Relaxed structures from a DFT study of gaseous InCl2(NC4H8); name: dichloro(pyrrolidino)indium

They can include metastable forms and fragments. An ion may have rearranged or come apart. Learned potentials proposed many of the starting structures.

The neutral form of InCl2(NC4H8) (4 C, 2 Cl, 8 H, 1 In and 1 N atoms, singlet), relaxed in ωB97X-D3(BJ):
16
pbc="F F F"
In -1.859 1.491 0.812
Cl -1.348 3.371 2.037
Cl -3.95 1.348 -0.138
C 1.554 -0.053 -0.384
C 0.535 -0.83 -1.256
C -0.67 -1.066 -0.324
N -0.577 -0.01 0.68
C 0.847 0.121 0.977
H 2.511 -0.587 -0.277
H 1.778 0.929 -0.828
H 0.944 -1.776 -1.643
H 0.231 -0.227 -2.126
H -0.579 -2.051 0.174
H -1.639 -1.049 -0.845
H 1.15 -0.689 1.669
H 1.073 1.077 1.471

The cation of InCl2(NC4H8) (4 C, 2 Cl, 8 H, 1 In and 1 N atoms, charge +1, doublet), relaxed in ωB97X-D3(BJ):
16
pbc="F F F"
In -0.987 1.261 2.379
Cl -0.724 3.482 2.167
Cl -1.73 -0.338 3.772
C 0.6 -1.336 -0.892
C 0.457 -0.014 -1.654
C 0.365 1.015 -0.524
N -0.246 0.314 0.59
C -0.288 -1.114 0.335
H 1.643 -1.498 -0.575
H 0.287 -2.213 -1.475
H -0.471 0 -2.248
H 1.294 0.193 -2.333
H 1.369 1.339 -0.175
H -0.19 1.944 -0.74
H -1.352 -1.362 0.126
H -0.025 -1.672 1.248

The anion of InCl2(NC4H8) (4 C, 2 Cl, 8 H, 1 In and 1 N atoms, charge -1, doublet), relaxed in ωB97X-D3(BJ):
16
pbc="F F F"
In -1.903 1.512 -0.323
Cl -2.251 3.156 1.464
Cl -4.005 0.338 -0.796
C 1.573 0.182 -0.144
C 0.855 -0.908 -0.977
C -0.45 -1.175 -0.187
N -0.709 0.027 0.585
C 0.607 0.433 1.042
H 2.578 -0.13 0.19
H 1.694 1.106 -0.733
H 1.466 -1.819 -1.102
H 0.615 -0.532 -1.985
H -0.29 -2.036 0.501
H -1.307 -1.432 -0.83
H 0.918 -0.199 1.904
H 0.607 1.477 1.393

The neutral form of InCl(NC4H8) (4 C, 1 Cl, 8 H, 1 In and 1 N atoms, doublet), relaxed in ωB97X-D3(BJ):
15
pbc="F F F"
In -0.468 -0.212 3.63
Cl -1.029 -2.51 3.002
C 0.744 0.836 -1.137
C -0.232 -0.319 -1.388
C -0.359 -0.946 0.006
N -0.142 0.11 0.973
C 0.347 1.283 0.276
H 0.674 1.645 -1.879
H 1.783 0.469 -1.136
H -1.209 0.07 -1.719
H 0.118 -1.033 -2.148
H -1.31 -1.458 0.223
H 0.421 -1.713 0.191
H -0.489 2.013 0.245
H 1.15 1.763 0.861

The cation of InCl(NC4H8) (4 C, 1 Cl, 8 H, 1 In and 1 N atoms, charge +1, singlet), relaxed in ωB97X-D3(BJ):
15
pbc="F F F"
In -1.064 -1.891 5.684
Cl -0.754 -1.349 3.25
C 0.684 0.818 -1.514
C -0.307 -0.357 -1.675
C -0.507 -0.821 -0.274
N -0.012 -0.011 0.577
C 0.622 1.185 -0.019
H 0.429 1.671 -2.155
H 1.699 0.493 -1.782
H -1.292 -0.055 -2.074
H 0.051 -1.172 -2.322
H -1.028 -1.723 0.066
H -0.104 -0.188 1.591
H -0.02 2.051 0.2
H 1.602 1.348 0.448

The anion of InCl(NC4H8) (4 C, 1 Cl, 8 H, 1 In and 1 N atoms, charge -1, singlet), relaxed in ωB97X-D3(BJ):
15
pbc="F F F"
In 0.635 -0.465 2.896
Cl -0.207 -2.884 2.754
C 0.715 0.865 -0.979
C 0.059 -0.518 -1.219
C -0.863 -0.706 0.014
N -0.278 0.112 1.05
C 0.102 1.325 0.369
H 0.518 1.579 -1.8
H 1.81 0.768 -0.884
H -0.495 -0.564 -2.174
H 0.821 -1.314 -1.241
H -1.888 -0.35 -0.253
H -0.95 -1.754 0.338
H -0.782 1.975 0.154
H 0.802 1.93 0.975
